Relaxed structures: monolayer ZrNCl on TiS2

The learned potential PET-MAD placed the sheet on the contact. DFT then relaxed the sheet and the contact's outer planes.

The sheet on a slab of the contact (Cl24N24S52Ti26Zr24), relaxed in r2SCAN+rVV10:
150
Lattice="0 12.4834 0 -10.8109 -6.2417 0 0 0 32.1493" pbc="T T F"
S -10.257 -4.321 7.09
S -7.762 -1.92 7.09
S -1.94 -0.48 7.09
S -5.267 0.48 7.09
S -8.593 1.44 7.09
S -2.772 2.881 7.09
S -6.098 3.841 7.09
S -9.425 4.801 7.09
S -0.277 5.281 7.09
S -3.604 6.242 7.09
S -6.93 7.202 7.09
S -1.109 8.642 7.09
S -4.435 9.603 7.09
Ti -6.376 -3.361 8.477
Ti -9.702 -2.401 8.477
Ti -3.881 -0.96 8.477
Ti -7.207 0 8.477
Ti -10.534 0.96 8.477
Ti -1.386 1.44 8.477
Ti -4.713 2.401 8.477
Ti -8.039 3.361 8.477
Ti -2.218 4.801 8.477
Ti -5.544 5.762 8.477
Ti -8.87 6.722 8.477
Ti -3.049 8.162 8.477
Ti -0.554 10.563 8.477
S -8.316 -3.841 9.861
S -5.821 -1.44 9.861
S -9.148 -0.48 9.861
S 0 0 9.861
S -3.326 0.96 9.861
S -6.653 1.921 9.861
S -9.979 2.881 9.861
S -0.832 3.361 9.861
S -4.158 4.321 9.861
S -7.484 5.281 9.861
S -1.663 6.722 9.861
S -4.99 7.682 9.861
S -2.495 10.083 9.861
S -10.248 -4.315 12.796
S -7.758 -1.921 12.812
S -1.945 -0.474 12.785
S -5.271 0.486 12.808
S -8.591 1.431 12.803
S -2.774 2.889 12.808
S -6.09 3.84 12.81
S -9.415 4.797 12.786
S -0.28 5.275 12.809
S -3.605 6.236 12.814
S -6.917 7.201 12.807
S -1.115 8.63 12.792
S -4.44 9.601 12.803
Ti -6.377 -3.362 14.197
Ti -9.7 -2.398 14.193
Ti -3.881 -0.96 14.178
Ti -7.205 -0.003 14.198
Ti -10.533 0.96 14.183
Ti -1.382 1.444 14.174
Ti -4.708 2.399 14.201
Ti -8.036 3.355 14.181
Ti -2.216 4.804 14.207
Ti -5.543 5.758 14.205
Ti -8.867 6.72 14.174
Ti -3.053 8.162 14.19
Ti -0.554 10.562 14.153
S -10.805 6.234 15.54
S -8.311 -3.852 15.575
S -5.815 -1.436 15.581
S -9.152 -0.481 15.582
S -3.313 0.963 15.567
S -6.657 1.918 15.581
S -9.991 2.881 15.55
S -0.822 3.355 15.578
S -4.155 4.318 15.594
S -7.489 5.269 15.569
S -1.667 6.729 15.579
S -4.989 7.684 15.586
S -2.491 10.094 15.551
Cl -9.382 -3.027 18.869
Cl -5.768 -3.035 18.866
Cl -7.567 0.091 18.865
Cl -3.973 0.078 18.874
Cl -0.373 0.09 18.887
Cl -9.363 3.22 18.881
Cl -5.77 3.217 18.866
Cl -2.176 3.205 18.868
Cl -7.574 6.346 18.873
Cl -3.962 6.33 18.863
Cl -0.354 6.329 18.869
Cl -2.155 9.442 18.881
Zr -7.571 -4.071 20.672
Zr -9.373 -0.95 20.671
Zr -5.769 -0.951 20.671
Zr -2.166 -0.952 20.679
Zr -7.569 2.172 20.673
Zr -3.968 2.171 20.673
Zr -0.366 2.171 20.676
Zr -9.372 5.293 20.679
Zr -5.768 5.293 20.672
Zr -2.166 5.29 20.672
Zr -3.966 8.41 20.674
Zr -0.361 8.411 20.677
N -9.374 -5.108 21.13
N -7.571 -1.99 21.125
N -3.968 -1.994 21.128
N -9.37 1.13 21.127
N -5.769 1.13 21.126
N -2.169 1.13 21.13
N -7.568 4.254 21.129
N -3.968 4.252 21.127
N -0.365 4.251 21.127
N -5.768 7.372 21.127
N -2.163 7.369 21.129
N -0.362 10.492 21.133
N -7.57 -4.07 22.84
N -9.373 -0.951 22.84
N -5.769 -0.95 22.84
N -2.166 -0.951 22.844
N -7.57 2.172 22.841
N -3.969 2.171 22.842
N -0.365 2.171 22.843
N -9.372 5.293 22.844
N -5.768 5.293 22.842
N -2.166 5.29 22.841
N -3.966 8.411 22.842
N -0.362 8.411 22.843
Zr -9.373 -5.109 23.297
Zr -7.571 -1.99 23.294
Zr -3.968 -1.992 23.296
Zr -9.371 1.129 23.295
Zr -5.769 1.13 23.295
Zr -2.167 1.131 23.297
Zr -7.569 4.252 23.297
Zr -3.967 4.251 23.296
Zr -0.364 4.251 23.295
Zr -5.768 7.372 23.295
Zr -2.165 7.37 23.296
Zr -0.363 10.492 23.298
Cl -9.372 -3.03 25.099
Cl -5.769 -3.03 25.098
Cl -7.57 0.09 25.098
Cl -3.969 0.09 25.099
Cl -0.364 0.091 25.1
Cl -9.371 3.21 25.1
Cl -5.769 3.211 25.099
Cl -2.166 3.211 25.1
Cl -7.569 6.333 25.099
Cl -3.966 6.332 25.1
Cl -0.362 6.33 25.099
Cl -2.165 9.451 25.1
